Relaxed structures: P4/nmm CaHCl(001) on I-42d CuGaSe2(110)

6 cells of CaHCl(001) on 2 of CuGaSe2(110), with [100] along [1-10]; the film is strained by +3.9% and −3.4% in the plane and −0.4% along its normal. The learned potential PET-MAD placed the film on the substrate, for up to three pairs of terminations. DFT then relaxed up to 6 Å on each side of the interface, with the rest of the substrate held and the rest of the film rigid, and the same atoms of each slab alone.

The interface (36 Ca, 36 Cl, 24 Cu, 24 Ga, 36 H and 48 Se atoms), relaxed in r2SCAN+rVV10:
204
Lattice="4.6083 6.4309 0 -8.9742 6.4309 0 0 0 57.6" pbc="T T F"
Se -3.401 2.473 7.176
Se -5.584 8.904 7.176
Se -7.938 5.701 7.517
Se -1.146 5.7 7.517
Cu -1.494 3.41 8.121
Ga -5.898 6.819 8.096
Ga 0.893 6.819 8.096
Cu -3.676 9.841 8.121
Cu -6.474 9.459 9.317
Cu 0.317 9.459 9.317
Se 0.098 2.423 9.53
Se -4.485 5.522 9.525
Se 2.306 5.522 9.525
Ga -2.25 6.434 9.515
Ga 4.541 6.435 9.515
Se -2.085 8.853 9.53
Ga -1.067 3.226 11.485
Se -7.863 5.647 11.505
Se -1.071 5.647 11.505
Cu -5.586 6.423 11.471
Cu 1.205 6.423 11.471
Se -5.537 8.832 11.461
Se 1.254 8.832 11.461
Ga -3.25 9.657 11.485
Se -4.448 5.639 13.449
Se 2.343 5.639 13.449
Cu 0 0 13.464
Se 0.021 2.399 13.479
Ga -4.487 3.215 13.464
Ga 2.304 3.215 13.464
Cu -2.183 6.431 13.464
Se -2.161 8.83 13.479
Cu -1.091 3.215 15.442
Se -1.07 5.615 15.427
Ga -5.579 6.431 15.442
Ga 1.213 6.431 15.442
Cu -3.274 9.646 15.442
Se -3.253 12.045 15.427
Se -3.356 2.424 15.457
Se -5.539 8.855 15.457
Ga 0 0 17.42
Se 0.039 2.424 17.404
Cu -4.487 3.215 17.42
Cu 2.304 3.215 17.42
Se -4.466 5.615 17.435
Se 2.326 5.615 17.435
Ga -2.183 6.431 17.42
Se -2.144 8.855 17.404
Ga -1.091 3.215 19.398
Se -7.843 5.639 19.413
Se -1.052 5.639 19.413
Cu -5.579 6.431 19.398
Cu 1.213 6.431 19.398
Se -5.557 8.83 19.382
Se 1.234 8.83 19.382
Ga -3.274 9.646 19.398
Cu 0 0 21.375
Se 0.021 2.399 21.391
Ga -4.487 3.215 21.375
Ga 2.304 3.215 21.375
Se -4.448 5.639 21.36
Se 2.343 5.639 21.36
Cu -2.183 6.431 21.375
Se -2.161 8.83 21.391
Se -1.07 5.615 23.338
Se -3.253 12.045 23.338
Se -3.356 2.424 23.369
Cu -1.091 3.215 23.353
Ga -5.579 6.431 23.353
Ga 1.213 6.431 23.353
Se -5.539 8.855 23.369
Cu -3.274 9.646 23.353
Se 0.033 2.419 25.296
Se 2.353 5.598 25.334
Ga -8.946 6.427 25.337
Ga -2.187 6.449 25.318
Se -2.17 8.87 25.328
Cu 0.098 9.654 25.331
Se -4.468 5.627 25.373
Cu -6.67 9.622 25.359
Ga -1.171 3.206 27.261
Se -7.766 5.638 27.311
Se -1.006 5.625 27.258
Se -5.556 8.765 27.314
Se 1.19 8.754 27.279
Cu 1.327 6.31 27.386
Ga -3.29 9.644 27.36
Cu -5.44 6.336 27.492
Ga 1.965 3.612 28.717
Cu 4.233 6.632 28.703
Cu -2.496 6.536 28.806
Ga -4.672 3.428 29.014
Se -0.075 2.484 29.266
Se -2.197 8.818 29.35
Se 2.249 5.759 29.491
Se -4.491 5.667 29.569
Cl 0.671 9.148 31.744
Cl -1.583 5.991 31.92
Cl -4.699 8.222 32
Cl -2.42 11.397 32.04
Cl -0.902 0.677 32.175
Cl 1.367 3.793 32.174
Ca -4.31 5.495 32.995
Ca -1.278 3.329 33.14
Ca 1.008 6.522 33.106
Ca -2.017 8.688 33.059
Ca -7.28 7.607 33.239
Ca -4.974 10.829 33.215
H -2.832 4.402 34.35
H -0.164 4.947 34.441
H -5.747 6.516 34.427
H -3.138 7.074 34.379
H -0.496 7.632 34.369
H 2.115 8.176 34.412
H -3.462 9.734 34.443
H -0.816 10.276 34.357
H 0.18 2.267 34.495
H 2.482 5.483 34.46
H -6.114 9.211 34.501
H -3.82 12.428 34.503
Ca -1.655 6.012 35.722
Ca 0.648 9.228 35.736
Ca -2.313 11.351 35.744
Ca 1.343 3.867 35.768
Ca 3.638 7.085 35.758
Ca -4.622 8.137 35.759
Cl -1.302 3.326 36.791
Cl -4.293 5.47 36.791
Cl 1.002 6.541 36.791
Cl -7.285 7.613 36.791
Cl -1.989 8.685 36.791
Cl -4.981 10.829 36.791
Cl 1.351 3.862 38.824
Cl -1.64 6.006 38.824
Cl 3.655 7.077 38.824
Cl -4.632 8.149 38.824
Cl 0.664 9.221 38.824
Cl -2.328 11.365 38.824
Ca -1.298 3.325 39.875
Ca -4.29 5.468 39.875
Ca 1.006 6.54 39.875
Ca -7.281 7.612 39.875
Ca -1.986 8.684 39.875
Ca -4.977 10.828 39.875
H 0.197 2.25 41.192
H -2.794 4.394 41.192
H -0.149 4.935 41.203
H 2.501 5.466 41.192
H -5.786 6.537 41.192
H -3.14 7.079 41.203
H -0.49 7.609 41.192
H 2.155 8.15 41.203
H -6.132 9.222 41.203
H -3.481 9.753 41.192
H -0.836 10.294 41.203
H -3.828 12.438 41.203
Ca 1.346 3.862 42.521
Ca -1.646 6.005 42.521
Ca 3.65 7.077 42.521
Ca -4.637 8.149 42.521
Ca 0.658 9.221 42.521
Ca -2.333 11.364 42.521
Cl -1.302 3.326 43.572
Cl -4.293 5.47 43.572
Cl 1.002 6.541 43.572
Cl -7.285 7.613 43.572
Cl -1.989 8.685 43.572
Cl -4.981 10.829 43.572
Cl 1.351 3.862 45.605
Cl -1.64 6.006 45.605
Cl 3.655 7.077 45.605
Cl -4.632 8.149 45.605
Cl 0.664 9.221 45.605
Cl -2.328 11.365 45.605
Ca -1.302 3.327 46.652
Ca -4.293 5.47 46.652
Ca 1.002 6.542 46.652
Ca -7.284 7.614 46.652
Ca -1.989 8.686 46.652
Ca -4.98 10.829 46.652
H 0.195 2.256 47.96
H -2.797 4.399 47.96
H -0.149 4.938 47.97
H 2.499 5.471 47.96
H -5.788 6.543 47.96
H -3.14 7.082 47.97
H -0.492 7.615 47.96
H 2.155 8.153 47.97
H -6.132 9.225 47.97
H -3.484 9.759 47.96
H -0.836 10.297 47.97
H -3.828 12.441 47.97
Ca 1.348 3.869 49.276
Ca -1.643 6.013 49.276
Ca 3.653 7.085 49.276
Ca -4.634 8.156 49.276
Ca 0.661 9.228 49.276
Ca -2.33 11.372 49.276
Cl -1.298 3.337 50.419
Cl -4.29 5.481 50.419
Cl 1.006 6.553 50.419
Cl -7.281 7.625 50.419
Cl -1.986 8.696 50.419
Cl -4.977 10.84 50.419

The strained slab of P4/nmm CaHCl(001) alone (36 Ca, 36 Cl and 36 H atoms), relaxed in r2SCAN+rVV10:
108
Lattice="4.6083 6.4309 0 -8.9742 6.4309 0 0 0 32" pbc="T T F"
Cl 1.347 3.861 6.777
Cl -1.642 6.006 6.778
Cl 3.652 7.082 6.778
Cl -4.633 8.153 6.778
Cl 0.659 9.222 6.78
Cl -2.332 11.367 6.779
Ca -1.298 3.324 7.922
Ca -4.293 5.47 7.921
Ca 1.003 6.54 7.922
Ca -7.287 7.61 7.926
Ca -1.99 8.684 7.922
Ca -4.98 10.826 7.923
H 0.194 2.25 9.23
H -2.799 4.393 9.225
H -0.148 4.927 9.238
H 2.498 5.466 9.227
H -5.788 6.538 9.228
H -3.142 7.071 9.239
H -0.493 7.611 9.227
H 2.154 8.143 9.238
H -6.133 9.215 9.239
H -3.485 9.753 9.229
H -0.835 10.287 9.237
H -3.829 12.432 9.238
Ca 1.348 3.857 10.547
Ca -1.644 6 10.544
Ca 3.651 7.073 10.547
Ca -4.634 8.144 10.546
Ca 0.661 9.217 10.545
Ca -2.33 11.359 10.546
Cl -1.299 3.319 11.596
Cl -4.291 5.463 11.596
Cl 1.005 6.535 11.596
Cl -7.282 7.606 11.596
Cl -1.987 8.678 11.596
Cl -4.978 10.822 11.596
Cl 1.353 3.855 13.629
Cl -1.638 5.999 13.629
Cl 3.658 7.071 13.629
Cl -4.629 8.143 13.629
Cl 0.666 9.214 13.629
Cl -2.325 11.358 13.629
Ca -1.296 3.318 14.679
Ca -4.287 5.462 14.679
Ca 1.008 6.534 14.679
Ca -7.279 7.605 14.679
Ca -1.983 8.677 14.679
Ca -4.974 10.821 14.679
H 0.2 2.244 15.997
H -2.792 4.387 15.997
H -0.146 4.928 16.008
H 2.504 5.459 15.997
H -5.783 6.531 15.997
H -3.138 7.072 16.008
H -0.487 7.603 15.997
H 2.158 8.144 16.008
H -6.129 9.215 16.008
H -3.479 9.746 15.997
H -0.834 10.287 16.008
H -3.825 12.431 16.008
Ca 1.348 3.855 17.326
Ca -1.643 5.999 17.326
Ca 3.652 7.07 17.326
Ca -4.634 8.142 17.326
Ca 0.661 9.214 17.326
Ca -2.33 11.358 17.326
Cl -1.299 3.319 18.376
Cl -4.291 5.463 18.376
Cl 1.005 6.535 18.376
Cl -7.282 7.606 18.376
Cl -1.987 8.678 18.376
Cl -4.978 10.822 18.376
Cl 1.353 3.855 20.409
Cl -1.638 5.999 20.409
Cl 3.658 7.071 20.409
Cl -4.629 8.143 20.409
Cl 0.666 9.214 20.409
Cl -2.325 11.358 20.409
Ca -1.299 3.32 21.457
Ca -4.29 5.463 21.457
Ca 1.005 6.535 21.457
Ca -7.282 7.607 21.457
Ca -1.986 8.679 21.457
Ca -4.978 10.823 21.457
H 0.197 2.249 22.765
H -2.794 4.393 22.765
H -0.146 4.931 22.774
H 2.502 5.465 22.765
H -5.785 6.536 22.765
H -3.138 7.075 22.774
H -0.49 7.608 22.765
H 2.158 8.147 22.774
H -6.129 9.219 22.774
H -3.481 9.752 22.765
H -0.834 10.29 22.774
H -3.825 12.434 22.774
Ca 1.351 3.862 24.081
Ca -1.64 6.006 24.081
Ca 3.655 7.078 24.081
Ca -4.632 8.15 24.081
Ca 0.664 9.222 24.081
Ca -2.327 11.365 24.081
Cl -1.296 3.331 25.223
Cl -4.287 5.474 25.223
Cl 1.008 6.546 25.223
Cl -7.279 7.618 25.223
Cl -1.983 8.69 25.223
Cl -4.974 10.833 25.223
